Relaxed structures from a DFT study of interstitial H in amorphous In-Ga oxide (In:Ga = 1:5)

They can include metastable forms and reference structures, such as a clean host or a free molecule. Learned potentials proposed many of the starting structures, and made any amorphous part.

A periodic cell (Ga60HIn12O108, charge +1), relaxed in HSE06:
181
Lattice="13.1346 0 0 0 13.1346 0 0 0 13.1346" pbc="T T T"
O 6.705 9.618 0.187
O 9.185 1.848 0.25
Ga 0.579 6.545 0.366
O 1.173 12.741 0.443
Ga 10.496 7.547 0.747
O 9.492 9.108 0.714
Ga 2.274 9.448 0.698
O 12.003 10.792 0.771
O 8.797 11.569 0.93
O 7.771 4.58 1.009
Ga 3.219 2.152 1.146
Ga 0.101 3.335 1.084
O 4.572 7.339 1.127
O 1.818 7.725 1.197
O 6.854 0.687 1.345
O 11.883 2.208 1.335
O 0.121 5.17 1.499
In 6.438 2.987 1.583
Ga 10.186 2.138 1.785
O 3.542 0.438 1.883
O 1.589 2.509 1.898
O 4.41 3.286 1.937
In 5.63 9.001 1.887
Ga 5.209 12.795 1.853
Ga 2.032 12.514 2.004
O 9.971 6.375 2.072
Ga 8.268 12.855 2.144
O 11.704 8.205 2.238
Ga 8.685 10.124 2.22
O 2.175 10.622 2.153
Ga 8.797 5.05 2.45
O 5.365 11.021 2.417
Ga 3.229 7.207 2.531
Ga 11.854 10.02 2.497
O 7.551 8.753 2.808
O 9.555 0.755 2.926
O 9.806 3.596 2.901
O 2.685 5.494 2.899
O 10.215 10.461 3.275
O 7.852 11.538 3.421
O 1.3 0.081 3.514
Ga 3.851 4.17 3.505
In 0.707 5.316 3.541
Ga 10.923 7.163 3.521
O 4.484 8.313 3.453
O 6.777 3.048 3.638
O 5.631 0.135 3.684
Ga 1.3 2.015 3.695
O 7.84 5.817 3.835
Ga 1.63 9.856 3.76
O 0.025 3.367 3.917
O 1.933 8.047 3.872
O 12.995 10.241 3.861
Ga 6.124 11.523 4.1
O 11.883 5.802 4.203
Ga 7.966 7.653 4.266
O 2.9 2.817 4.352
O 4.989 5.184 4.428
In 11.145 3.85 4.511
O 9.742 8.013 4.615
Ga 6.653 4.621 4.656
Ga 9.773 0.712 4.8
In 6.254 1.476 5.125
O 11.209 1.789 5.083
Ga 9.957 10.506 5.12
Ga 4.982 8.62 5.181
O 5.091 10.505 5.296
O 1.945 10.764 5.328
Ga 1.531 12.619 5.302
O 8.307 1.587 5.538
O 1.203 5.872 5.495
O 6.667 7.943 5.529
O 1.139 1.419 5.593
Ga 2.056 7.483 5.65
O 9.697 12.266 5.695
O 3.278 0.049 5.911
O 9.656 4.4 5.912
Ga 3.115 2.018 6.041
O 11.399 9.695 6.016
O 6.346 12.583 6.129
Ga 12.689 2.088 6.175
O 3.783 7.719 6.203
Ga 0.109 10.193 6.19
O 13.048 12.102 6.19
O 4.884 2.436 6.345
O 8.564 9.983 6.325
O 7.078 4.131 6.428
Ga 4.573 11.967 6.428
Ga 8.601 3.054 6.607
O 12.228 3.829 6.659
Ga 12.993 5.571 6.735
O 1.024 8.564 6.714
Ga 10.574 8.278 6.817
O 11.52 6.662 6.932
O 9.058 7.217 7.032
In 8.066 11.869 7.094
Ga 9.973 5.64 7.227
O 3.766 5.218 7.377
O 2.278 2.83 7.549
In 7.464 8.454 7.475
In 5.45 4.056 7.75
O 12.44 1.375 7.848
Ga 4.301 7.016 7.916
Ga 12.864 12.684 7.912
O 9.491 2.296 8.027
O 5.472 8.614 8.083
O 6.742 1.71 8.239
Ga 2.289 4.605 8.231
O 0.762 5.53 8.242
O 0.083 10.237 8.216
O 4.348 11.403 8.15
O 1.446 12.9 8.488
Ga 1.436 8.857 8.592
O 10.41 9.156 8.59
O 5.76 6.031 8.69
Ga 2.031 1.523 8.815
In 11.412 2.958 8.754
O 10.093 4.78 8.825
O 2.779 7.484 8.838
O 3.702 0.754 8.9
O 7.268 10.51 8.865
O 8.6 12.686 8.928
Ga 5.427 10.171 9.021
O 11.507 12.107 9.011
Ga 8.314 1.374 9.084
Ga 5.293 1.5 9.323
Ga 11.737 10.278 9.255
Ga 2.888 12.002 9.278
O 8.015 7.538 9.416
O 2.438 10.159 9.588
O 5.096 3.302 9.732
Ga 9.557 8.273 9.974
O 2.359 4.777 10.092
O 0.62 7.933 10.055
O 1.122 2.2 10.191
O 12.279 4.199 10.232
Ga 6.702 6.505 10.15
Ga 8.306 11.346 10.256
Ga 10.823 5.261 10.444
Ga 2.034 6.633 10.425
O 10.862 7.085 10.528
O 10.964 1.703 10.562
Ga 11.225 13.035 10.592
O 4.873 10.317 10.75
O 5.582 0.553 10.858
O 8.267 1.802 10.86
Ga 0.866 4.04 10.986
O 7.147 4.953 11.092
O 11.678 9.766 11.052
O 2.67 12.526 11.065
Ga 12.373 8.033 11.195
O 8.793 9.521 11.178
Ga 3.073 9.589 11.23
O 9.844 12.01 11.229
Ga 5.511 3.955 11.425
O 3.186 7.728 11.493
O 6.226 7.534 11.646
O 12.739 12.68 11.558
Ga 9.765 2.452 11.756
O 9.862 4.334 11.803
O 0.924 5.885 11.842
O 7.288 11.818 11.825
Ga 4.066 0.233 11.852
In 1.15 1.04 11.937
O 4.456 5.177 12.165
In 7.076 0.897 12.308
Ga 7.764 8.425 12.392
O 1.305 9.948 12.352
Ga 5.498 10.73 12.438
O 3.172 1.691 12.523
O 0.64 3.03 12.518
Ga 8.323 5.188 12.479
Ga 4.578 6.926 12.467
H 7.843 11.585 12.616
O 6.079 2.705 12.694
O 8.888 6.943 12.661
In 10.297 10.628 12.669
Ga 0.225 11.396 12.743
O 12.115 7.435 12.92
O 3.875 9.831 13.019
O 5.037 12.392 13.107

A periodic cell (Ga60HIn12O108, charge +1), relaxed in r2SCAN:
181
Lattice="13.1346 0 0 0 13.1346 0 0 0 13.1346" pbc="T T T"
O 6.668 9.546 0.128
O 9.406 1.784 0.174
Ga 0.587 6.528 0.429
O 1.011 12.638 0.455
Ga 2.216 9.442 0.572
Ga 10.463 7.513 0.696
O 11.674 11.143 0.768
O 7.695 4.575 0.922
O 9.683 9.171 0.865
Ga 0.068 3.369 1.146
O 4.594 7.318 1.149
O 8.727 11.569 1.077
Ga 3.168 2.121 1.189
O 1.851 7.711 1.198
H 11.573 12.013 1.187
O 6.876 0.699 1.371
In 6.401 2.943 1.546
O 0.156 5.172 1.597
O 3.478 0.362 1.806
Ga 10.105 2.178 1.792
Ga 5.189 12.793 1.84
O 1.529 2.499 1.941
O 4.374 3.248 1.948
In 5.593 9.025 1.865
O 9.995 6.297 2.01
Ga 1.976 12.39 1.98
O 11.817 2.654 2.07
O 2.377 10.546 2.112
O 11.796 8.12 2.254
Ga 8.673 10.133 2.312
Ga 8.215 12.868 2.261
Ga 8.684 5.096 2.371
Ga 11.736 9.916 2.424
O 5.439 11.036 2.403
Ga 3.212 7.209 2.534
O 7.516 8.778 2.806
O 9.623 0.722 2.919
O 9.465 3.541 2.911
O 2.704 5.482 2.928
O 10.225 10.475 3.318
O 13.078 10.604 3.32
O 1.322 0.052 3.499
Ga 3.867 4.143 3.532
Ga 10.925 7.084 3.487
O 4.426 8.35 3.461
O 6.679 3.053 3.62
Ga 1.534 9.819 3.638
O 7.868 11.58 3.587
O 5.573 0.146 3.673
Ga 1.339 1.967 3.74
In 0.756 5.331 3.653
O 7.761 5.864 3.763
O 1.819 8.011 3.893
Ga 6.097 11.543 4.127
In 11.152 3.761 4.16
O 11.881 5.721 4.162
Ga 7.976 7.672 4.246
O 0.173 3.358 4.311
O 2.949 2.748 4.356
O 4.953 5.202 4.476
O 9.758 7.983 4.536
Ga 6.631 4.644 4.62
Ga 9.853 0.729 4.804
In 6.241 1.502 5.107
O 11.226 1.878 5.129
Ga 4.993 8.615 5.183
Ga 10.099 10.53 5.153
O 5.081 10.501 5.322
O 1.811 10.649 5.279
Ga 1.496 12.549 5.276
O 8.33 1.551 5.505
O 6.692 7.962 5.516
O 1.167 1.338 5.64
O 1.242 5.881 5.593
Ga 2.077 7.506 5.678
O 9.851 12.292 5.726
O 9.793 4.413 5.79
O 11.564 9.624 5.94
O 3.249 13.099 5.904
Ga 3.082 1.952 6.071
Ga 12.804 2.336 6.114
O 6.331 12.61 6.126
O 3.811 7.686 6.207
O 13.044 12.033 6.215
O 7.128 4.104 6.338
O 8.705 9.968 6.3
O 4.844 2.395 6.359
Ga 0.22 10.155 6.413
Ga 8.701 3.095 6.458
Ga 4.576 11.966 6.456
O 12.314 3.944 6.917
Ga 13.095 5.641 6.909
Ga 10.64 8.315 6.858
O 1.116 8.522 6.864
O 11.614 6.722 6.955
O 9.141 7.213 6.992
In 8.118 11.889 6.976
Ga 10.091 5.628 7.14
O 3.805 5.17 7.429
In 7.536 8.421 7.455
O 2.201 2.836 7.554
In 5.527 3.983 7.734
O 12.496 1.476 7.78
Ga 12.8 12.81 7.836
Ga 4.345 6.969 7.906
O 9.463 2.405 7.986
O 5.526 8.586 8.021
O 4.332 11.392 8.181
O 6.633 1.922 8.259
Ga 2.351 4.559 8.322
O 0.968 5.73 8.363
O 0.127 10.171 8.358
O 5.889 5.994 8.55
O 10.424 9.202 8.596
O 1.353 12.862 8.564
In 11.42 3.037 8.721
Ga 1.502 8.802 8.731
O 7.34 10.526 8.708
O 3.612 0.744 8.824
Ga 1.919 1.51 8.808
O 10.126 4.888 8.816
O 8.485 12.847 8.787
Ga 5.507 10.166 8.905
O 11.457 12.146 8.912
Ga 8.239 1.531 9.025
O 2.946 7.526 8.997
Ga 5.168 1.537 9.313
Ga 11.724 10.343 9.298
Ga 2.847 12 9.323
O 8.06 7.518 9.431
O 2.502 10.133 9.715
O 4.952 3.328 9.764
Ga 9.602 8.283 9.996
Ga 6.754 6.403 10.065
Ga 8.185 11.536 10.099
O 1.087 2.195 10.24
O 12.315 4.269 10.225
O 2.383 4.676 10.188
O 0.682 7.915 10.195
Ga 10.895 5.379 10.428
O 10.949 1.757 10.467
Ga 2.012 6.527 10.466
Ga 11.161 13.086 10.487
O 10.955 7.198 10.593
O 5.133 10.092 10.682
O 5.477 0.553 10.806
O 8.23 1.81 10.844
O 7.144 4.856 11.035
Ga 0.827 3.984 11.073
Ga 3.453 9.312 11.072
O 11.638 9.912 11.115
O 9.766 12.055 11.063
O 2.614 12.57 11.098
O 8.735 9.446 11.201
Ga 5.51 3.846 11.448
Ga 12.482 8.261 11.371
O 12.646 12.714 11.501
O 6.154 7.37 11.571
O 3.219 7.546 11.58
O 7.237 11.809 11.634
Ga 9.748 2.506 11.663
O 9.88 4.386 11.762
Ga 4.024 0.263 11.892
In 1.108 0.978 11.946
O 0.987 5.758 11.959
Ga 7.608 8.333 12.25
In 7.062 0.719 12.254
Ga 5.725 10.835 12.296
O 4.52 4.969 12.412
Ga 8.311 5.185 12.421
O 3.085 1.716 12.549
Ga 4.593 6.732 12.543
O 0.335 2.906 12.563
O 0.761 9.711 12.607
In 9.815 10.712 12.604
Ga 0.049 11.36 12.62
O 6.088 2.555 12.668
O 8.827 6.962 12.681
O 3.746 9.919 12.821
O 12.113 7.365 12.945
O 5.088 12.409 13.076

A periodic cell (Ga60HIn12O108, charge +1), relaxed in HSE06:
181
Lattice="13.1346 0 0 0 13.1346 0 0 0 13.1346" pbc="T T T"
O 6.658 9.546 0.122
O 9.426 1.786 0.175
Ga 0.589 6.523 0.425
O 1.019 12.669 0.472
Ga 2.198 9.45 0.581
Ga 10.468 7.514 0.702
O 11.666 11.147 0.792
O 7.704 4.563 0.922
O 9.682 9.168 0.859
Ga 0.076 3.361 1.144
O 4.584 7.337 1.139
O 8.748 11.561 1.068
Ga 3.168 2.116 1.198
O 1.845 7.713 1.196
H 11.524 12.01 1.205
O 6.871 0.69 1.354
In 6.393 2.953 1.542
O 0.174 5.163 1.59
O 3.49 0.362 1.814
Ga 10.12 2.169 1.793
Ga 5.193 12.784 1.834
O 1.536 2.5 1.949
In 5.589 9.028 1.859
O 4.372 3.246 1.95
O 9.994 6.29 2.001
Ga 1.983 12.407 1.991
O 11.83 2.633 2.054
O 2.347 10.562 2.116
Ga 8.216 12.86 2.238
O 11.775 8.123 2.253
Ga 8.672 10.128 2.306
Ga 8.691 5.085 2.366
Ga 11.721 9.915 2.443
O 5.419 11.03 2.401
Ga 3.209 7.218 2.532
O 7.508 8.774 2.784
O 9.607 0.721 2.916
O 9.495 3.544 2.902
O 2.697 5.495 2.94
O 10.207 10.459 3.336
O 13.055 10.582 3.354
O 1.328 0.059 3.51
Ga 3.854 4.147 3.526
Ga 10.913 7.075 3.481
O 4.448 8.335 3.455
O 6.689 3.043 3.605
In 0.75 5.315 3.645
Ga 1.529 9.837 3.649
O 7.851 11.571 3.551
O 5.587 0.14 3.666
Ga 1.336 1.971 3.747
O 7.753 5.851 3.747
O 1.847 8.041 3.893
O 11.877 5.71 4.136
Ga 6.091 11.536 4.114
In 11.15 3.76 4.17
Ga 7.961 7.661 4.216
O 0.162 3.356 4.3
O 2.941 2.757 4.361
O 4.957 5.182 4.463
O 9.735 7.967 4.512
Ga 6.631 4.628 4.609
Ga 9.838 0.728 4.798
In 6.246 1.494 5.091
O 11.216 1.873 5.115
Ga 4.996 8.614 5.177
Ga 10.081 10.518 5.169
O 5.079 10.504 5.314
O 1.802 10.667 5.284
Ga 1.496 12.56 5.288
O 8.324 1.563 5.5
O 6.699 7.971 5.502
O 1.164 1.348 5.644
O 1.223 5.907 5.568
Ga 2.079 7.518 5.672
O 9.817 12.288 5.713
O 9.793 4.411 5.794
O 3.25 13.105 5.912
O 11.552 9.627 5.961
Ga 3.095 1.955 6.07
Ga 12.786 2.315 6.111
O 6.33 12.606 6.125
O 3.816 7.688 6.206
O 13.052 12.04 6.238
O 4.863 2.393 6.34
O 7.125 4.111 6.334
O 8.684 9.983 6.32
Ga 0.218 10.164 6.419
Ga 8.693 3.101 6.458
Ga 4.577 11.965 6.455
O 12.313 3.928 6.904
Ga 13.099 5.621 6.891
O 11.625 6.71 6.948
Ga 10.678 8.311 6.905
O 1.128 8.539 6.858
O 9.167 7.23 7.001
In 8.105 11.895 6.982
Ga 10.095 5.633 7.132
O 3.817 5.164 7.433
In 7.547 8.419 7.433
O 2.234 2.822 7.567
In 5.532 3.983 7.729
O 12.47 1.471 7.775
Ga 4.348 6.968 7.903
Ga 12.811 12.817 7.855
O 9.452 2.423 7.989
O 5.549 8.588 8.019
O 4.333 11.383 8.176
O 6.631 1.933 8.279
Ga 2.362 4.557 8.32
O 0.968 5.703 8.339
O 0.125 10.158 8.362
O 5.883 5.994 8.557
O 10.441 9.196 8.615
O 1.368 12.872 8.563
In 11.414 3.033 8.713
Ga 1.505 8.796 8.729
O 7.335 10.557 8.727
O 3.634 0.735 8.839
Ga 1.953 1.507 8.825
O 10.141 4.885 8.801
O 8.493 12.862 8.776
Ga 5.514 10.165 8.908
O 11.489 12.144 8.942
Ga 8.241 1.54 9.027
O 2.936 7.512 8.979
Ga 5.173 1.548 9.333
Ga 11.735 10.341 9.315
Ga 2.85 11.991 9.322
O 8.063 7.526 9.415
O 2.509 10.125 9.709
O 4.963 3.339 9.765
Ga 9.597 8.284 10.005
Ga 6.759 6.417 10.058
Ga 8.184 11.57 10.096
O 1.108 2.19 10.246
O 12.307 4.251 10.222
O 2.371 4.682 10.181
O 0.683 7.911 10.197
Ga 10.888 5.36 10.42
O 10.935 1.749 10.461
Ga 2.02 6.53 10.468
Ga 11.164 13.083 10.507
O 10.941 7.177 10.59
O 5.123 10.108 10.684
O 5.467 0.577 10.832
O 8.235 1.798 10.848
O 7.145 4.875 11.037
Ga 0.824 3.986 11.067
Ga 3.447 9.327 11.084
O 11.624 9.878 11.112
O 9.774 12.029 11.057
O 2.611 12.573 11.09
O 8.734 9.427 11.219
Ga 5.518 3.863 11.447
Ga 12.461 8.23 11.354
O 12.637 12.726 11.539
O 6.163 7.374 11.57
O 3.236 7.55 11.556
O 7.237 11.838 11.628
Ga 9.749 2.5 11.665
O 9.868 4.378 11.747
Ga 4.014 0.25 11.9
In 1.108 0.986 11.948
O 0.987 5.762 11.953
In 7.051 0.739 12.253
Ga 7.61 8.327 12.264
Ga 5.746 10.844 12.283
O 4.531 4.984 12.408
Ga 8.311 5.184 12.422
Ga 4.597 6.745 12.539
O 3.082 1.696 12.566
O 0.352 2.909 12.562
O 0.75 9.743 12.628
In 9.82 10.694 12.597
O 6.104 2.577 12.67
O 8.823 6.955 12.691
Ga 0.051 11.389 12.669
O 3.722 9.916 12.826
O 12.113 7.36 12.944
O 5.077 12.392 13.074

A periodic cell (Ga60HIn12O108, charge +1), relaxed in r2SCAN:
181
Lattice="13.1346 0 0 0 13.1346 0 0 0 13.1346" pbc="T T T"
H 9.938 0.794 0.1
O 9.674 1.72 0.226
O 6.636 9.585 0.181
Ga 0.565 6.497 0.403
O 1.104 12.621 0.406
Ga 2.164 9.43 0.546
Ga 10.473 7.562 0.698
O 9.362 9.084 0.698
O 11.7 10.952 0.708
O 7.866 4.458 0.965
Ga 0.13 3.323 1.111
O 4.568 7.349 1.145
O 8.764 11.614 1.066
Ga 3.226 2.131 1.159
O 1.815 7.699 1.175
O 6.911 0.706 1.346
In 6.45 2.927 1.561
O 0.088 5.135 1.563
O 3.507 0.382 1.822
O 12.101 2.125 1.778
Ga 5.206 12.802 1.839
O 1.64 2.592 1.942
In 5.587 9.031 1.904
Ga 10.375 2.134 2.03
O 4.437 3.24 1.952
O 9.982 6.383 2.047
Ga 2.003 12.412 1.959
O 2.26 10.539 2.09
O 11.664 8.27 2.177
Ga 8.636 10.137 2.27
Ga 8.217 12.864 2.284
Ga 8.802 5.065 2.424
Ga 11.769 10.103 2.366
O 5.391 11.052 2.431
Ga 3.19 7.222 2.516
O 7.511 8.771 2.85
O 9.84 3.639 2.938
O 2.696 5.483 2.893
O 9.556 0.776 3.004
O 10.183 10.461 3.277
O 1.323 0.057 3.47
Ga 3.857 4.15 3.503
Ga 10.948 7.201 3.472
O 4.403 8.354 3.469
O 6.817 3.053 3.632
In 0.745 5.309 3.605
O 13.003 10.495 3.565
O 7.849 11.563 3.571
O 5.631 0.18 3.658
Ga 1.32 1.981 3.692
Ga 1.529 9.816 3.664
O 7.842 5.834 3.805
O 1.816 8.001 3.867
Ga 6.091 11.558 4.144
O 0.103 3.361 4.197
O 11.918 5.861 4.194
Ga 7.984 7.668 4.292
O 2.931 2.778 4.352
O 4.984 5.191 4.419
In 11.143 3.956 4.589
Ga 6.657 4.641 4.631
O 9.776 7.993 4.619
Ga 9.814 0.767 4.888
In 6.244 1.513 5.131
O 11.213 1.889 5.133
Ga 10.067 10.568 5.107
Ga 4.979 8.618 5.188
Ga 1.501 12.552 5.249
O 5.071 10.505 5.324
O 1.853 10.662 5.296
O 6.668 7.949 5.536
O 1.167 1.349 5.591
O 8.306 1.582 5.601
O 1.234 5.857 5.564
Ga 2.063 7.491 5.654
O 9.807 12.305 5.746
O 11.507 9.672 5.942
O 3.255 13.12 5.865
Ga 3.086 1.969 6.049
O 9.64 4.449 5.967
Ga 12.806 2.268 6.106
O 6.329 12.599 6.12
O 3.787 7.697 6.204
O 13.038 12.059 6.186
O 8.68 9.963 6.264
Ga 0.18 10.161 6.336
O 4.848 2.399 6.39
O 7.052 4.128 6.397
Ga 4.559 11.972 6.445
Ga 8.583 3.087 6.634
O 12.232 3.944 6.745
Ga 10.518 8.319 6.717
Ga 13.019 5.686 6.825
O 1.05 8.499 6.804
O 11.513 6.727 6.955
O 9.026 7.21 6.977
In 8.098 11.856 7.023
Ga 9.981 5.687 7.289
O 3.771 5.207 7.391
O 2.175 2.851 7.51
In 7.492 8.461 7.496
O 12.495 1.481 7.781
In 5.464 4.042 7.772
Ga 12.795 12.791 7.831
Ga 4.318 6.995 7.922
O 5.472 8.593 8.029
O 9.457 2.376 8.085
O 4.324 11.408 8.168
O 6.703 1.835 8.271
Ga 2.29 4.598 8.251
O 0.822 5.64 8.319
O 0.117 10.188 8.295
O 10.363 9.187 8.529
O 1.357 12.876 8.518
In 11.431 3.049 8.716
O 5.797 6.017 8.694
Ga 1.453 8.796 8.681
O 7.312 10.48 8.703
O 3.621 0.757 8.754
Ga 1.937 1.521 8.774
O 10.121 4.869 8.902
O 2.853 7.489 8.93
Ga 5.471 10.174 8.917
O 11.445 12.13 8.899
O 8.53 12.737 8.862
Ga 8.268 1.413 9.102
Ga 11.691 10.296 9.202
Ga 5.183 1.519 9.257
Ga 2.826 11.991 9.279
O 8.075 7.513 9.432
O 2.483 10.123 9.652
O 5 3.306 9.751
Ga 9.621 8.29 9.993
O 2.386 4.711 10.117
O 1.108 2.193 10.205
O 12.32 4.243 10.241
Ga 6.766 6.464 10.152
O 0.677 7.916 10.175
Ga 8.23 11.387 10.184
O 10.99 1.725 10.454
Ga 10.949 5.408 10.475
Ga 2.034 6.553 10.471
Ga 11.179 13.036 10.492
O 10.982 7.217 10.587
O 5.076 10.105 10.683
O 5.434 0.552 10.771
O 8.269 1.754 10.931
Ga 0.874 3.987 11.03
O 11.592 9.905 11.021
O 2.605 12.567 11.041
O 7.181 4.864 11.058
Ga 3.384 9.364 11.071
O 8.757 9.532 11.156
O 9.741 12.151 11.189
Ga 5.545 3.859 11.437
Ga 12.557 8.363 11.409
O 3.28 7.571 11.526
O 12.651 12.7 11.521
Ga 9.806 2.525 11.593
O 7.165 11.783 11.605
O 6.28 7.421 11.695
O 9.929 4.35 11.809
Ga 3.994 0.242 11.864
In 1.098 0.97 11.919
O 1.023 5.758 11.941
In 6.959 0.66 12.225
Ga 5.681 10.809 12.303
O 4.561 5.02 12.365
Ga 8.348 5.168 12.443
Ga 7.776 8.42 12.427
O 3.1 1.705 12.531
O 0.446 2.93 12.522
Ga 4.656 6.788 12.532
O 0.783 9.716 12.483
O 8.915 6.913 12.632
In 9.982 10.723 12.644
O 6.119 2.567 12.667
Ga 13.128 11.368 12.725
O 3.697 9.955 12.82
O 12.122 7.381 12.929
O 5.085 12.427 13.068

A periodic cell (Ga60HIn12O108, charge +1), relaxed in HSE06:
181
Lattice="13.1346 0 0 0 13.1346 0 0 0 13.1346" pbc="T T T"
H 9.949 0.804 0.1
O 9.681 1.724 0.223
O 6.627 9.578 0.169
Ga 0.566 6.493 0.402
O 1.098 12.633 0.416
Ga 2.15 9.434 0.548
Ga 10.471 7.564 0.704
O 9.367 9.086 0.697
O 11.684 10.959 0.716
O 7.864 4.46 0.967
Ga 0.135 3.316 1.109
O 4.562 7.364 1.135
O 8.766 11.606 1.067
Ga 3.222 2.121 1.171
O 1.811 7.7 1.173
O 6.901 0.7 1.337
In 6.441 2.935 1.557
O 0.108 5.127 1.558
O 3.511 0.373 1.825
O 12.091 2.131 1.758
Ga 5.204 12.789 1.836
O 1.638 2.585 1.949
In 5.594 9.026 1.899
Ga 10.372 2.135 2.03
O 4.432 3.236 1.953
O 9.978 6.38 2.044
Ga 1.998 12.42 1.965
O 2.244 10.549 2.088
O 11.645 8.273 2.184
Ga 8.635 10.135 2.273
Ga 8.211 12.86 2.272
Ga 8.803 5.063 2.422
Ga 11.749 10.103 2.371
O 5.386 11.041 2.427
Ga 3.19 7.23 2.516
O 7.511 8.767 2.837
O 9.844 3.64 2.935
O 2.691 5.496 2.91
O 9.541 0.779 2.996
O 10.17 10.454 3.293
O 1.33 0.065 3.48
Ga 3.849 4.153 3.499
Ga 10.937 7.195 3.473
O 4.435 8.33 3.464
O 6.81 3.043 3.621
In 0.738 5.296 3.599
O 12.99 10.495 3.555
O 7.834 11.559 3.551
O 5.632 0.169 3.658
Ga 1.319 1.987 3.701
Ga 1.517 9.834 3.662
O 7.834 5.825 3.799
O 1.846 8.034 3.868
Ga 6.084 11.549 4.135
O 0.093 3.36 4.181
O 11.91 5.846 4.17
Ga 7.979 7.661 4.278
O 2.925 2.784 4.359
O 4.989 5.168 4.416
In 11.139 3.954 4.585
Ga 6.658 4.624 4.624
O 9.763 7.981 4.614
Ga 9.8 0.767 4.879
In 6.246 1.501 5.12
O 11.201 1.889 5.12
Ga 10.06 10.563 5.121
Ga 4.984 8.615 5.184
O 5.062 10.507 5.315
O 1.833 10.679 5.289
Ga 1.497 12.563 5.258
O 1.215 5.889 5.539
O 6.681 7.969 5.531
O 1.158 1.36 5.596
O 8.299 1.592 5.592
Ga 2.067 7.507 5.648
O 9.781 12.305 5.733
O 3.252 13.125 5.876
O 9.64 4.442 5.965
O 11.505 9.674 5.952
Ga 3.096 1.972 6.05
Ga 12.783 2.252 6.102
O 6.332 12.588 6.119
O 3.792 7.697 6.203
O 13.045 12.067 6.209
O 8.68 9.974 6.289
Ga 0.182 10.17 6.348
O 4.863 2.396 6.375
O 7.05 4.127 6.398
Ga 4.56 11.971 6.444
Ga 8.578 3.088 6.633
O 12.229 3.935 6.728
Ga 10.54 8.321 6.748
Ga 13.02 5.672 6.807
O 1.069 8.519 6.804
O 11.52 6.719 6.934
O 9.047 7.224 6.998
In 8.091 11.858 7.028
Ga 9.989 5.688 7.272
O 3.776 5.206 7.4
O 2.208 2.841 7.525
In 7.5 8.465 7.489
O 12.47 1.482 7.777
In 5.462 4.05 7.76
Ga 12.806 12.803 7.848
Ga 4.32 6.998 7.922
O 5.488 8.594 8.03
O 9.446 2.387 8.09
O 4.324 11.401 8.164
O 6.708 1.8 8.279
Ga 2.294 4.596 8.251
O 0.82 5.618 8.296
O 0.12 10.177 8.302
O 10.386 9.18 8.543
O 1.37 12.887 8.521
In 11.422 3.047 8.712
O 5.797 6.02 8.691
Ga 1.458 8.793 8.685
O 7.308 10.494 8.712
O 3.64 0.75 8.769
Ga 1.969 1.52 8.792
O 10.143 4.87 8.882
O 2.848 7.48 8.924
Ga 5.474 10.174 8.917
O 11.475 12.129 8.924
O 8.552 12.729 8.855
Ga 8.275 1.401 9.102
Ga 11.702 10.297 9.216
Ga 5.195 1.52 9.268
Ga 2.829 11.986 9.28
O 8.077 7.527 9.43
O 5.032 3.313 9.739
O 2.492 10.118 9.651
Ga 9.627 8.289 10
O 2.371 4.715 10.113
Ga 6.771 6.471 10.142
O 1.127 2.187 10.214
O 12.313 4.226 10.24
O 0.684 7.919 10.187
Ga 8.234 11.394 10.184
O 10.973 1.72 10.448
Ga 10.948 5.399 10.466
Ga 2.038 6.555 10.478
Ga 11.18 13.036 10.507
O 10.974 7.203 10.596
O 5.074 10.116 10.683
O 5.422 0.577 10.797
O 8.27 1.737 10.931
Ga 0.87 3.985 11.03
O 11.586 9.889 11.023
O 2.603 12.571 11.036
O 7.187 4.88 11.058
Ga 3.389 9.366 11.073
O 8.758 9.528 11.161
O 9.751 12.129 11.187
Ga 5.561 3.87 11.431
Ga 12.562 8.365 11.421
O 3.293 7.57 11.51
O 12.644 12.713 11.546
Ga 9.798 2.522 11.59
O 7.165 11.804 11.597
O 6.282 7.421 11.686
O 9.915 4.346 11.793
Ga 3.985 0.231 11.873
In 1.099 0.972 11.924
O 1.022 5.759 11.939
In 6.948 0.674 12.225
Ga 5.699 10.815 12.293
O 4.576 5.027 12.354
Ga 8.348 5.173 12.447
Ga 7.774 8.417 12.419
O 0.459 2.928 12.522
Ga 4.66 6.792 12.527
O 0.759 9.729 12.504
O 3.095 1.686 12.55
O 8.906 6.915 12.645
O 6.141 2.586 12.667
In 9.977 10.72 12.651
O 3.671 9.952 12.814
Ga 13.117 11.383 12.751
O 12.123 7.384 12.938
O 5.079 12.413 13.066
